Relaxed point defects in La2MgTiO6 (P21/c)

Each is one defect in a periodic cell, named by the atoms that it adds and removes. Nearby atoms may have rearranged, and its site needn't be the most stable one. Unless it was free, the lattice is the bulk crystal's, which may come from another functional.

O in place of one Mg atom (La16Mg7O49Ti8, charge -4), loosely relaxed in r2SCAN:
80
Lattice="-11.1167 0 -0.0056 -5.5507 5.5883 7.862 5.5507 5.5883 -7.862" pbc="T T T"
O -4.826 5.462 -7.687
La -2.932 5.085 -6.009
La 2.522 5.395 -5.979
O -0.326 5.656 -5.9
O -6.356 5.448 -5.581
O -4.182 6.778 -4.417
O -4.376 4.063 -4.274
O 1.172 4.069 -4.174
O 1.49 6.774 -4.213
Ti -0.102 5.656 -3.956
Mg 2.703 2.788 -3.897
Ti -5.612 5.629 -3.856
Mg 2.744 8.373 -3.917
O -1.557 4.359 -3.752
O -1.308 7.068 -3.774
O -7.039 4.251 -3.447
O -6.849 7.055 -3.416
La -0.042 2.912 -2.129
La -8.454 5.69 -2.095
La -5.549 2.998 -1.971
O 0.223 5.414 -2.037
O -4.998 5.497 -2.014
La -2.666 5.738 -2.01
O -3.264 8.138 -1.964
La -5.592 8.581 -2.025
O -8.783 2.685 -1.896
O -3.182 2.905 -1.949
O -8.795 8.388 -1.861
La 0.077 9.402 -1.234
O -1.333 1.733 -0.551
O -7.103 4.454 -0.477
O -6.614 7.248 -0.373
O -6.575 1.802 -0.336
O -1.997 10.045 -0.321
O -1.716 4.493 -0.205
O -1.182 7.387 -0.228
O -7.295 9.959 -0.218
Ti -2.826 8.34 -0.066
Ti -2.786 2.847 0.012
Ti -8.261 3.018 0.013
Mg -11.095 5.6 -0.003
Mg -5.519 5.592 -0.033
Ti -8.261 8.155 -0.042
O -9.194 6.422 0.06
O -3.923 1.212 0.169
O -9.976 3.815 0.217
O -4.502 9.45 0.169
O -3.873 6.74 0.334
O -4.359 3.941 0.362
O -8.751 1.418 0.665
O -9.82 8.804 0.72
La -11.002 1.823 1.322
O -2.328 2.719 1.867
O -7.767 8.174 1.928
La -5.454 8.176 1.925
O -2.563 8.566 1.911
La -5.562 2.617 1.965
O -7.753 3.347 1.969
La -2.77 5.372 1.979
O -6.018 5.705 1.962
O -11.455 5.82 2.013
La -8.398 5.584 2.074
La -11.385 8.324 2.245
O -4.058 6.851 3.396
O -4.329 4.089 3.459
O -9.861 4.159 3.739
O -9.673 6.865 3.772
Mg -8.325 2.838 3.896
Ti -11.144 5.527 3.9
Ti -5.549 5.563 3.855
Mg -8.352 8.382 3.909
O -12.682 4.406 4.204
O -6.824 7.091 4.222
O -12.392 7.106 4.251
O -6.984 4.426 4.455
O -4.905 5.873 5.568
O -10.842 5.504 5.861
La -8.408 5.884 5.852
La -13.759 5.891 6.044
Mg -11.16 5.598 7.842

O in place of one Mg atom (La16Mg7O49Ti8, charge +1, atomic moments summing to 0.9 μB), loosely relaxed in r2SCAN:
80
Lattice="-11.1167 0 -0.0056 -5.5507 5.5883 7.862 5.5507 5.5883 -7.862" pbc="T T T"
O -6.152 5.899 -6.19
La 2.552 5.324 -5.865
La -2.842 5.355 -5.947
O -0.395 5.715 -5.834
O -4.423 4.076 -4.363
O -4.069 6.767 -4.384
O 1.14 4.009 -4.242
O 1.547 6.737 -4.218
Mg -2.788 2.805 -3.927
Ti -0.039 5.62 -3.914
Mg -8.34 8.375 -3.936
Mg -2.787 8.375 -3.906
Ti -5.491 5.619 -3.777
O -7.065 4.471 -3.729
O -1.559 4.422 -3.632
O -6.676 7.143 -3.65
O -1.159 7.159 -3.566
La 0.045 2.966 -2.053
La -5.609 2.903 -1.975
O 0.4 5.434 -2.015
O -5.056 5.471 -2.019
La -8.338 5.774 -1.975
O -3.15 2.649 -1.873
O -8.705 2.722 -1.939
La -2.621 5.765 -1.917
O -3.288 8.157 -1.92
O -8.75 8.286 -1.921
La -5.641 8.614 -1.926
La -0.039 8.717 -1.839
O -1.78 9.867 -0.454
O -7.128 4.378 -0.409
O -6.696 1.699 -0.276
O -1.542 4.224 -0.335
O -6.766 7.207 -0.344
O -1.243 7.172 -0.297
O -7.204 9.968 -0.287
O -1.067 1.497 -0.231
Mg -5.57 0.019 0.016
Ti -8.296 2.836 0.01
Mg -11.094 5.553 -0.006
Mg -5.563 5.595 0.002
Ti -2.827 8.34 -0.004
Ti -8.355 8.356 -0.004
Ti -2.889 2.858 0.068
O -0.377 0.379 0.296
O -3.864 1.206 0.327
O -9.296 1.261 0.332
O -9.842 3.97 0.291
O -4.322 3.959 0.316
O -9.472 6.761 0.293
O -9.868 9.436 0.349
O -4.385 9.508 0.324
O -3.932 6.759 0.367
O -2.325 2.916 1.912
O -7.894 3.003 1.937
La -11.079 8.159 1.937
O -7.907 8.395 1.921
O -2.354 8.478 1.898
La -5.583 2.642 2.036
La -11.024 2.784 2.007
La -2.806 5.444 2.049
La -8.347 5.469 1.985
O -11.51 5.607 2.023
O -5.996 5.66 1.996
La -5.555 8.154 1.961
O -4.369 4.036 3.562
O -9.597 6.791 3.643
O -4.028 6.792 3.596
O -9.927 4.059 3.69
Ti -5.546 5.583 3.94
Mg -13.875 8.388 3.909
Ti -11.133 5.603 3.959
O -6.726 7.143 4.246
O -12.286 7.152 4.214
O -12.646 4.42 4.265
O -7.08 4.402 4.273
O -5.085 5.514 5.76
La -8.324 5.755 5.849
O -10.709 5.552 5.871
La -13.92 5.779 5.968

O in place of one Mg atom (La16Mg7O49Ti8, charge -1, atomic moments summing to 0.9 μB), loosely relaxed in r2SCAN:
80
Lattice="-11.1167 0 -0.0056 -5.5507 5.5883 7.862 5.5507 5.5883 -7.862" pbc="T T T"
O -5.335 5.887 -6.176
La -2.839 5.361 -5.982
O -6.272 4.97 -5.926
La 2.487 5.386 -5.95
O -0.391 5.725 -5.87
O -4.401 4.03 -4.316
O 1.163 4.044 -4.311
O -3.953 6.716 -4.228
O 1.542 6.753 -4.248
Mg -2.787 2.812 -3.958
Ti -0.046 5.618 -3.923
Ti -5.483 5.587 -3.828
O -6.67 7.108 -3.789
O -1.559 4.447 -3.677
O -1.122 7.182 -3.558
O -7.057 4.401 -3.546
O -8.734 2.726 -1.958
La 0.004 2.904 -1.965
La -5.603 2.959 -1.972
O 0.403 5.41 -2.032
O -5.096 5.523 -2.038
La -8.347 5.736 -1.993
La -2.673 5.802 -1.973
O -8.739 8.248 -1.958
La -5.601 8.579 -1.99
O -3.22 2.776 -1.948
O -3.262 8.207 -1.934
La -0.034 8.757 -1.851
O -7.164 4.4 -0.39
O -6.743 7.22 -0.38
O -1.779 9.906 -0.412
O -6.706 1.687 -0.342
O -1.276 1.761 -0.335
O -1.643 4.419 -0.299
O -1.205 7.238 -0.326
O -7.203 9.968 -0.347
Ti -8.301 2.803 -0.012
Ti -2.784 2.844 -0.032
Mg -5.561 5.594 -0.015
Mg 0.013 5.585 -0.029
Ti -8.334 8.351 -0.043
Ti -2.789 8.377 -0.01
O -9.266 1.245 0.22
O -3.944 1.244 0.265
O -9.878 3.948 0.276
O -4.367 3.975 0.294
O -9.44 6.734 0.279
O -3.935 6.782 0.318
O -9.857 9.392 0.262
O -4.391 9.519 0.313
La -5.515 2.648 1.948
La -11.144 2.752 1.888
O -7.871 2.943 1.907
O -2.396 2.937 1.903
La -11.06 8.132 1.92
La -5.535 8.167 1.948
O -7.898 8.433 1.885
O -2.371 8.438 1.893
La -8.366 5.407 1.972
La -2.822 5.436 1.957
O -11.538 5.618 1.996
O -6.007 5.689 1.982
O -9.957 4.005 3.568
O -4.389 4.052 3.583
O -9.584 6.762 3.595
O -4.031 6.791 3.574
Mg -8.321 2.8 3.929
Mg -2.783 2.789 3.91
Ti -11.109 5.578 3.947
Ti -5.554 5.599 3.909
Mg -2.759 8.394 3.903
O -12.278 7.118 4.232
O -6.724 7.179 4.234
O -12.632 4.391 4.263
O -7.108 4.444 4.251
O -5.123 5.56 5.746
O -10.638 5.477 5.825
La -13.924 5.797 5.919
La -8.213 5.839 5.926
Mg -11.133 5.602 7.814

O in place of one Mg atom (La16Mg7O49Ti8, charge -3, atomic moments summing to 0.9 μB), loosely relaxed in r2SCAN:
80
Lattice="-11.1167 0 -0.0056 -5.5507 5.5883 7.862 5.5507 5.5883 -7.862" pbc="T T T"
La 2.75 5.392 -5.954
La -2.794 5.48 -5.854
O -0.424 5.699 -5.86
O -6.048 5.592 -5.737
O 1.158 4.055 -4.276
O -4.062 6.813 -4.276
O 1.535 6.779 -4.289
O -4.334 4.118 -4.167
Mg -2.787 2.831 -3.93
Mg 2.719 2.793 -3.893
Ti -5.583 5.63 -3.899
Ti 0.017 5.62 -3.925
O -7.056 4.343 -3.58
O -1.534 4.438 -3.633
O -6.767 7.155 -3.6
O -1.182 7.169 -3.63
O -5.148 5.541 -1.986
O 0.414 5.479 -2.034
La -8.293 5.808 -1.955
La -2.764 5.772 -1.993
O -8.794 8.325 -1.969
La -5.64 8.581 -1.962
O -8.824 2.674 -1.901
O -3.225 2.798 -1.904
La -5.621 2.995 -1.898
La -0.057 2.987 -1.944
O -3.284 8.246 -1.949
La -0.117 8.718 -1.936
O -7.146 4.345 -0.381
O -1.387 7.135 -0.425
O -6.768 7.255 -0.354
O -6.973 9.855 -0.421
O -1.772 9.913 -0.388
O -6.81 1.614 -0.306
O -1.29 1.752 -0.324
O -1.647 4.427 -0.297
Ti -8.376 2.832 0.016
Ti -2.783 2.863 0.014
Mg -5.595 5.625 0.009
Mg -11.095 5.671 -0.003
Ti -8.433 8.389 -0.024
Ti -2.801 8.378 -0.043
O -9.199 6.494 0.142
O -9.257 10.139 0.074
O -10.385 8.509 0.207
O -3.943 1.262 0.314
O -9.937 3.952 0.314
O -4.36 4.005 0.338
O -4.326 9.569 0.346
O -4.008 6.839 0.378
O -9.44 1.403 0.499
La -11.098 2.465 1.842
O -2.366 2.936 1.922
O -7.846 2.995 1.935
La -5.578 8.244 1.894
O -7.997 8.488 1.891
O -2.402 8.48 1.929
La -5.521 2.629 1.95
La -8.415 5.433 1.993
La -2.786 5.477 1.95
O -6.065 5.742 1.99
O -11.536 5.851 2.01
La -11.209 8.358 2.258
O -10.021 4.045 3.525
O -4.423 4.067 3.537
O -4.049 6.806 3.536
O -9.585 6.809 3.662
Mg -8.371 2.844 3.921
Mg -2.798 2.834 3.92
Ti -5.56 5.645 3.897
Ti -11.112 5.594 3.953
O -12.693 4.484 4.253
O -7.153 4.479 4.263
O -12.297 7.171 4.308
O -6.735 7.215 4.257
O -5.148 5.556 5.721
O -10.614 5.526 5.827
La -8.214 5.87 5.941
La -13.925 5.728 6.007
Mg -11.087 5.596 7.839

O in place of one Ti atom (La16Mg8O49Ti7, charge +2, atomic moments summing to 1.7 μB), loosely relaxed in r2SCAN:
80
Lattice="-11.1167 0 -0.0056 -5.5507 5.5883 7.862 5.5507 5.5883 -7.862" pbc="T T T"
Mg -0.017 5.585 -7.845
La -2.797 5.389 -5.959
O -6.074 5.652 -5.998
La 2.659 5.424 -5.921
O -0.39 5.669 -5.831
O -4.275 4.022 -4.442
O -3.869 6.825 -4.381
O 1.259 4.068 -4.252
O 1.538 6.775 -4.228
Ti 0.023 5.579 -3.928
O -1.486 4.388 -3.603
O -1.158 7.134 -3.573
O -6.717 7.306 -3.578
O -6.889 4.448 -3.411
O -5.78 5.341 -3.434
O -5.21 5.384 -2.127
O 0.421 5.484 -1.998
La -2.665 5.776 -2.022
La -0.03 8.559 -1.963
O -8.741 2.733 -1.94
O -3.168 2.66 -1.916
La -5.537 2.76 -1.894
La -0.039 2.967 -1.926
La -8.365 5.83 -1.901
O -8.768 8.298 -1.929
O -3.214 8.281 -1.918
La -5.589 8.637 -1.922
O -1.645 4.358 -0.358
O -6.803 7.198 -0.355
O -1.606 9.913 -0.363
O -6.813 1.613 -0.277
O -1.258 7.192 -0.326
O -7.17 9.934 -0.323
O -1.248 1.583 -0.242
O -7.228 4.355 -0.24
Ti -8.387 2.798 -0.027
Ti -2.782 2.811 0.018
Mg -0.015 5.568 0.016
Ti -8.336 8.379 -0.011
Ti -2.783 8.37 -0.012
Mg -5.624 5.573 0.071
O -9.498 1.211 0.266
O -3.974 1.258 0.317
O -9.923 3.922 0.326
O -4.358 3.967 0.253
O -9.489 6.8 0.284
O -3.977 6.81 0.273
O -9.868 9.531 0.274
O -4.313 9.563 0.309
O -2.374 2.917 1.904
La -2.818 5.415 1.94
La -11.104 8.218 1.91
O -7.919 8.454 1.911
O -2.349 8.503 1.92
La -11.077 2.522 2.044
La -5.556 2.614 1.959
O -7.985 2.808 1.959
La -8.411 5.41 1.973
O -11.544 5.712 2.012
O -6.039 5.712 2.024
La -5.519 8.205 1.973
O -4.424 4.031 3.559
O -9.952 4.066 3.643
O -4.027 6.75 3.568
O -9.592 6.793 3.622
Mg -2.838 2.835 3.912
Ti -11.114 5.6 3.898
Ti -5.562 5.591 3.917
Mg -2.818 8.291 3.902
Mg -8.271 8.351 3.943
Mg -8.301 2.864 3.98
O -12.654 4.412 4.242
O -7.094 4.43 4.252
O -6.689 7.149 4.287
O -12.298 7.165 4.257
O -5.101 5.482 5.816
O -10.71 5.581 5.855
La -8.299 5.75 5.898
La -13.851 5.752 5.888
Mg -5.514 5.561 7.777

O in place of one Ti atom (La16Mg8O49Ti7, charge -2), loosely relaxed in r2SCAN:
80
Lattice="-11.1167 0 -0.0056 -5.5507 5.5883 7.862 5.5507 5.5883 -7.862" pbc="T T T"
Mg -0.019 5.601 -7.838
O -5.829 5.708 -6.069
La -3.104 5.256 -5.826
O -0.558 5.659 -5.849
La 3.096 5.492 -5.718
O -4.357 3.809 -4.378
O 1.015 3.962 -4.21
O 1.531 6.72 -4.237
O -4.099 6.874 -4.248
Ti -0.063 5.551 -4
O -6.572 7.308 -3.888
O -1.62 4.42 -3.616
O -7.345 4.46 -3.57
O -1.192 7.179 -3.629
O -5.326 6.552 -3.459
La -5.618 3.256 -2.234
La -0.064 3.014 -1.959
O 0.338 5.509 -2.019
La -8.383 5.686 -1.976
O -8.717 8.205 -1.972
La -0.03 8.509 -1.971
O -8.785 2.683 -1.935
O -3.225 2.678 -1.877
La -2.72 5.763 -1.913
O -3.251 8.255 -1.91
La -5.614 8.635 -1.945
O -4.861 5.287 -1.704
O -1.229 1.617 -0.385
O -6.731 1.691 -0.361
O -6.751 7.203 -0.363
O -7.206 9.935 -0.35
O -1.616 9.92 -0.4
O -1.629 4.335 -0.262
O -7.197 4.383 -0.299
O -1.248 7.222 -0.296
Ti -2.845 2.746 0.021
Ti -8.28 2.765 -0.039
Mg -0.016 5.584 0.001
Ti -8.306 8.334 -0.029
Ti -2.806 8.42 0.012
Mg -5.535 5.559 0.086
O -9.42 1.191 0.227
O -9.872 3.963 0.228
O -4.387 9.511 0.23
O -9.489 6.789 0.291
O -9.871 9.48 0.25
O -3.9 1.176 0.395
O -4.279 3.917 0.532
O -3.913 6.834 0.465
La -11.05 2.548 1.82
O -7.983 2.876 1.921
La -8.418 5.374 1.937
La -5.5 8.195 1.941
O -7.876 8.388 1.87
O -2.37 8.59 1.912
La -5.574 2.53 1.953
O -2.283 2.799 1.951
La -2.775 5.356 1.99
O -11.498 5.67 1.996
O -6.054 5.701 2.038
La -11.11 8.206 1.956
O -10.002 4 3.598
O -4.448 3.986 3.562
O -4.015 6.731 3.586
O -9.515 6.657 3.656
Mg -2.841 2.836 3.916
Ti -11.105 5.585 3.913
Ti -5.568 5.578 3.929
Mg -8.317 8.316 3.929
Mg -2.833 8.392 3.912
Mg -8.337 2.86 3.97
O -12.717 4.459 4.234
O -12.278 7.163 4.156
O -7.125 4.438 4.279
O -6.695 7.144 4.309
O -5.062 5.424 5.806
O -10.729 5.461 5.84
La -13.806 5.832 5.891
La -8.343 5.791 5.921
Mg -5.529 5.566 7.746

O in place of one Ti atom (La16Mg8O49Ti7, charge -4), loosely relaxed in r2SCAN:
80
Lattice="-11.1167 0 -0.0056 -5.5507 5.5883 7.862 5.5507 5.5883 -7.862" pbc="T T T"
La 2.708 5.425 -6.04
O -6.117 5.523 -6.037
O -0.375 5.688 -5.862
La -2.788 5.364 -5.807
O 0.957 3.882 -4.281
O -3.789 6.815 -4.315
O 1.591 6.769 -4.319
O -4.079 4.027 -4.237
O -7.922 4.467 -3.893
Ti 0.079 5.586 -3.891
O -1.488 4.454 -3.579
O -1.039 7.208 -3.647
O -6.505 4.454 -3.532
O -6.709 7.424 -3.546
La -3.041 5.716 -2.22
La -7.908 5.909 -2.094
O 0.586 5.507 -2.047
La 0.008 8.522 -1.953
La -5.562 8.64 -1.994
O -8.834 2.588 -1.897
O -3.15 2.752 -1.9
La -5.524 3.039 -1.874
La -0.053 3.074 -1.914
O -3.233 8.244 -1.947
O -8.731 8.416 -1.922
O -5.14 5.418 -1.748
O -1.605 9.89 -0.457
O -1.259 1.591 -0.36
O -1.236 7.188 -0.377
O -6.804 1.655 -0.291
O -7.232 4.366 -0.297
O -1.62 4.398 -0.35
O -6.702 7.291 -0.321
O -7.172 9.97 -0.278
Ti -2.718 8.315 -0.052
Mg -5.578 0.025 -0.005
Ti -8.397 2.81 0.025
Ti -2.708 2.839 0.021
Mg -11.072 5.637 -0.034
Ti -8.347 8.362 0.026
Mg -5.543 5.58 0.118
O -3.974 1.292 0.238
O -9.364 6.755 0.177
O -4.295 9.589 0.233
O -9.466 1.17 0.388
O -9.945 3.897 0.357
O -4.282 3.965 0.44
O -3.935 6.831 0.398
O -9.862 9.511 0.358
O -2.288 2.88 1.901
O -7.881 2.984 1.916
La -8.473 5.405 1.938
La -2.687 5.42 1.907
La -5.484 8.198 1.868
O -7.846 8.358 1.908
O -2.412 8.458 1.869
La -5.526 2.568 1.966
O -6.085 5.695 2.05
O -11.434 5.864 1.999
La -11.031 2.208 2.232
La -11.14 8.678 2.291
O -3.997 6.658 3.531
O -4.445 3.985 3.572
O -9.986 4.056 3.633
O -9.478 6.726 3.726
Mg -8.273 2.83 3.93
Mg -2.78 2.868 3.904
Ti -5.554 5.568 3.931
Ti -11.115 5.674 3.877
Mg -2.928 8.24 3.917
Mg -8.219 8.34 3.941
O -12.732 4.598 4.133
O -7.106 4.441 4.304
O -12.251 7.264 4.265
O -6.648 7.142 4.353
O -5.037 5.432 5.84
O -10.759 5.536 5.843
La -13.794 5.766 5.946
La -8.346 5.798 5.886
Mg -5.537 5.561 7.8

O in place of one Ti atom (La16Mg8O49Ti7, charge +1, atomic moments summing to 0.8 μB), loosely relaxed in r2SCAN:
80
Lattice="-11.1167 0 -0.0056 -5.5507 5.5883 7.862 5.5507 5.5883 -7.862" pbc="T T T"
Mg -0.01 5.582 -7.834
O -6.034 5.655 -5.976
La -2.855 5.373 -5.916
La 2.804 5.459 -5.915
O -0.437 5.656 -5.833
O -4.286 3.938 -4.372
O 1.257 4.067 -4.251
O -3.822 6.748 -4.273
O 1.521 6.784 -4.248
Ti 0.033 5.566 -3.956
O -1.488 4.384 -3.602
O -1.178 7.135 -3.597
O -6.759 7.29 -3.554
O -6.908 4.444 -3.405
O -5.778 5.32 -3.426
O -5.228 5.379 -2.105
O 0.414 5.505 -2.01
La -2.694 5.782 -2.04
La -0.046 8.569 -1.963
O -8.74 2.721 -1.94
O -3.188 2.669 -1.921
La -5.54 2.777 -1.9
La -0.025 2.983 -1.919
La -8.361 5.842 -1.915
O -8.783 8.31 -1.928
O -3.216 8.294 -1.923
La -5.592 8.632 -1.943
O -1.656 4.374 -0.357
O -6.802 7.207 -0.357
O -1.616 9.915 -0.371
O -6.802 1.622 -0.276
O -1.253 1.617 -0.327
O -7.232 4.379 -0.286
O -1.26 7.204 -0.329
O -7.171 9.931 -0.329
Ti -8.375 2.817 -0.003
Ti -2.761 2.804 0.003
Mg -0.02 5.575 0.014
Ti -8.337 8.385 -0.007
Ti -2.791 8.38 -0.023
Mg -5.626 5.573 0.069
O -9.485 1.216 0.281
O -3.951 1.243 0.32
O -9.931 3.92 0.323
O -4.359 3.965 0.259
O -9.489 6.803 0.279
O -3.979 6.809 0.275
O -9.87 9.534 0.281
O -4.321 9.553 0.299
La -5.543 2.597 1.942
O -7.938 2.895 1.928
O -2.353 2.892 1.9
La -2.813 5.401 1.927
La -11.115 8.247 1.919
O -7.913 8.446 1.913
O -2.355 8.511 1.921
La -8.415 5.406 1.964
O -11.549 5.744 2.01
O -6.041 5.722 2.023
La -5.508 8.217 1.963
La -11.066 2.411 2.065
O -4.426 4.031 3.549
O -9.977 4.039 3.634
O -4.021 6.746 3.56
O -9.573 6.767 3.629
Mg -2.838 2.843 3.911
Ti -11.121 5.595 3.89
Ti -5.561 5.591 3.919
Mg -2.818 8.292 3.906
Mg -8.311 2.865 3.951
Mg -8.252 8.333 3.954
O -12.675 4.438 4.236
O -7.097 4.436 4.261
O -12.29 7.17 4.252
O -6.675 7.15 4.291
O -5.096 5.472 5.823
O -10.716 5.57 5.852
La -13.853 5.766 5.909
La -8.307 5.763 5.897
Mg -5.543 5.578 7.811

O in place of one Ti atom (La16Mg8O49Ti7, charge -1, atomic moments summing to 0.9 μB), loosely relaxed in r2SCAN:
80
Lattice="-11.1167 0 -0.0056 -5.5507 5.5883 7.862 5.5507 5.5883 -7.862" pbc="T T T"
O -5.942 5.796 -6.074
La -3.025 5.272 -5.847
La 2.979 5.44 -5.78
O -0.546 5.689 -5.848
O -4.357 3.851 -4.363
O 1.041 3.984 -4.229
O 1.533 6.735 -4.243
O -4.183 6.791 -4.149
Ti -0.052 5.567 -3.991
O -5.445 6.198 -3.793
O -6.451 7.225 -3.696
O -7.332 4.445 -3.559
O -1.599 4.422 -3.614
O -1.234 7.152 -3.612
La -5.633 3.244 -2.217
La -0.043 3.015 -1.969
O 0.352 5.519 -2.022
La -8.364 5.692 -1.975
O -8.716 8.21 -1.969
La -0.032 8.518 -1.967
O -8.78 2.67 -1.927
O -3.249 2.717 -1.896
La -2.694 5.763 -1.915
O -3.221 8.26 -1.902
La -5.553 8.618 -1.861
O -4.983 5.502 -1.794
O -1.244 1.637 -0.421
O -6.729 1.692 -0.369
O -1.606 9.92 -0.386
O -1.621 4.347 -0.275
O -7.191 4.378 -0.295
O -6.766 7.22 -0.316
O -1.244 7.21 -0.299
O -7.19 9.94 -0.335
Mg -5.561 0.026 0.022
Ti -8.29 2.753 -0.035
Ti -2.832 2.766 -0.009
Mg -11.119 5.588 0
Ti -8.317 8.342 -0.021
Ti -2.774 8.407 0.029
Mg -5.566 5.595 0.087
O -9.427 1.188 0.247
O -9.873 3.956 0.241
O -9.491 6.802 0.31
O -9.871 9.507 0.277
O -4.344 9.538 0.284
O -3.908 1.206 0.38
O -4.3 3.971 0.406
O -3.924 6.838 0.434
La -11.074 2.584 1.83
La -5.567 2.566 1.923
O -7.98 2.846 1.933
O -2.306 2.819 1.942
La -8.411 5.37 1.944
O -7.885 8.419 1.886
O -2.345 8.542 1.923
La -2.777 5.38 1.976
O -11.506 5.655 2.009
O -6.049 5.696 2.04
La -11.072 8.206 1.982
La -5.513 8.2 1.954
O -4.439 3.999 3.546
O -9.976 3.985 3.593
O -4.014 6.736 3.587
O -9.524 6.662 3.654
Mg -2.859 2.834 3.904
Ti -11.098 5.555 3.922
Ti -5.562 5.583 3.933
Mg -8.324 8.331 3.931
Mg -2.823 8.38 3.922
Mg -8.328 2.868 3.975
O -12.676 4.387 4.241
O -12.271 7.137 4.198
O -7.111 4.431 4.28
O -6.698 7.149 4.302
O -10.706 5.435 5.849
O -5.061 5.425 5.809
La -13.798 5.799 5.892
La -8.327 5.792 5.91
Mg -5.531 5.581 7.759

O in place of one Ti atom (La16Mg8O49Ti7, charge -3, atomic moments summing to 0.9 μB), loosely relaxed in r2SCAN:
80
Lattice="-11.1167 0 -0.0056 -5.5507 5.5883 7.862 5.5507 5.5883 -7.862" pbc="T T T"
O -5.899 5.752 -6.034
La -2.978 5.171 -5.898
O -0.543 5.63 -5.853
La 3.034 5.453 -5.683
O -4.356 3.786 -4.345
O 1.485 6.735 -4.305
O -3.576 6.766 -4.258
O 1.039 3.966 -4.221
Ti -0.045 5.573 -3.964
O -4.864 6.677 -3.687
O -7.304 4.346 -3.616
O -1.613 4.431 -3.603
O -1.085 7.225 -3.621
O -7.018 7.233 -3.528
La -5.639 3.262 -2.23
La -8.235 5.8 -2.099
La -5.639 8.458 -2.063
O 0.393 5.502 -2.031
O -8.801 2.62 -1.92
O -3.249 2.686 -1.897
La -0.038 3.03 -1.939
La -2.769 5.776 -1.947
O -3.203 8.259 -1.921
O -8.854 8.377 -1.912
La -0.085 8.547 -1.923
O -5.025 5.464 -1.802
O -1.239 1.635 -0.387
O -6.738 1.675 -0.356
O -7.225 4.389 -0.36
O -6.82 7.205 -0.367
O -1.621 9.927 -0.369
O -1.65 4.362 -0.323
O -1.277 7.192 -0.291
O -7.24 9.935 -0.281
Ti -8.303 2.773 -0.023
Ti -2.823 2.764 -0.005
Mg -0.006 5.57 -0.011
Ti -8.361 8.33 -0.046
Ti -2.826 8.412 0.012
Mg -5.571 11.153 0.008
Mg -5.582 5.578 0.076
O -9.407 1.174 0.298
O -9.922 3.891 0.305
O -9.518 6.792 0.282
O -9.919 9.489 0.33
O -4.365 9.521 0.262
O -3.901 1.184 0.366
O -4.307 3.958 0.413
O -3.959 6.838 0.422
La -5.532 2.511 1.914
O -2.319 2.861 1.907
O -7.875 2.971 1.902
La -8.441 5.389 1.907
La -5.52 8.216 1.94
O -7.895 8.341 1.894
O -2.384 8.523 1.914
La -11.094 2.448 1.983
La -2.769 5.378 1.954
O -11.492 5.68 2.003
O -6.079 5.731 2.031
La -11.125 8.218 2.004
O -4.466 4.019 3.522
O -10.004 3.922 3.6
O -4.011 6.724 3.562
O -9.501 6.607 3.694
Mg -2.882 2.852 3.916
Ti -11.115 5.551 3.928
Ti -5.565 5.598 3.931
Mg -8.315 8.302 3.944
Mg -2.846 8.345 3.924
Mg -8.237 2.905 3.952
O -12.733 4.469 4.186
O -12.26 7.137 4.196
O -7.122 4.484 4.32
O -6.672 7.175 4.317
O -10.754 5.395 5.839
O -5.053 5.457 5.824
La -13.795 5.791 5.913
La -8.374 5.785 5.943
Mg -5.534 5.589 7.782

La in place of one O atom (La17Mg8O47Ti8, charge +1), loosely relaxed in r2SCAN:
80
Lattice="-11.1167 0 -0.0056 -5.5507 5.5883 7.862 5.5507 5.5883 -7.862" pbc="T T T"
La -6.202 4.514 -5.914
La -2.75 5.405 -5.882
O -0.318 5.819 -5.864
La 2.356 5.779 -5.893
O -4.457 4.012 -4.368
O -4.126 6.799 -4.417
O 1.152 4.089 -4.286
O 1.449 6.877 -4.068
Mg -8.307 2.819 -3.954
Mg -2.812 2.814 -3.946
Ti -0.07 5.634 -3.907
Mg -2.812 8.371 -3.92
O -1.573 4.441 -3.704
Ti -5.587 5.888 -3.677
O -7.116 4.509 -3.593
O -1.257 7.128 -3.611
O -6.781 7.279 -3.386
La -0.018 3.002 -2.077
O -8.757 2.66 -1.953
O -3.229 2.782 -1.966
La -5.603 3.024 -2.026
O 0.346 5.462 -2.035
La -0.088 8.572 -1.981
O -5.043 5.449 -1.911
La -8.37 5.809 -1.918
La -2.688 5.821 -1.88
O -3.122 8.281 -1.884
O -8.838 8.39 -1.86
La -5.455 8.54 -1.776
O -1.241 1.697 -0.458
O -6.839 1.609 -0.356
O -1.517 10.074 -0.408
O -7.172 4.336 -0.311
O -1.634 4.372 -0.3
O -6.809 7.225 -0.305
O -1.155 7.186 -0.297
O -7.17 9.95 -0.22
Ti -8.356 2.776 -0.05
Ti -2.795 2.855 -0.057
Mg 0.01 5.484 -0.072
Mg -5.59 0.047 -0.016
Mg -5.544 5.617 0.008
Ti -8.344 8.421 0
Ti -2.649 8.461 0.127
O -4.028 1.325 0.154
O -9.893 3.907 0.19
O -9.42 6.669 0.236
O -4.293 4.028 0.345
O -3.956 6.899 0.337
O -9.537 1.197 0.382
O -9.94 9.549 0.414
O -4.237 9.62 0.395
La -11.118 2.745 1.904
O -2.414 2.738 1.892
La -5.579 2.765 1.924
O -7.947 2.907 1.9
O -7.962 8.399 1.922
La -8.27 5.323 1.962
O -11.496 5.356 2
La -2.822 5.48 1.953
O -5.966 5.67 1.979
La -10.798 7.56 1.95
La -5.516 8.214 1.957
O -2.201 8.174 1.998
O -4.367 4.086 3.506
O -4.047 6.827 3.572
O -9.978 3.933 3.711
O -9.489 6.595 3.693
Ti -5.525 5.615 3.89
Mg -13.923 2.855 3.976
Ti -11.12 5.427 4.034
O -12.698 4.415 4.24
O -7.07 4.417 4.191
O -6.714 7.153 4.23
O -12.203 7.084 4.272
O -5.002 5.474 5.728
La -8.318 5.807 5.845
O -10.721 5.399 5.894
La -13.769 5.772 5.872
Mg -5.496 5.806 7.504
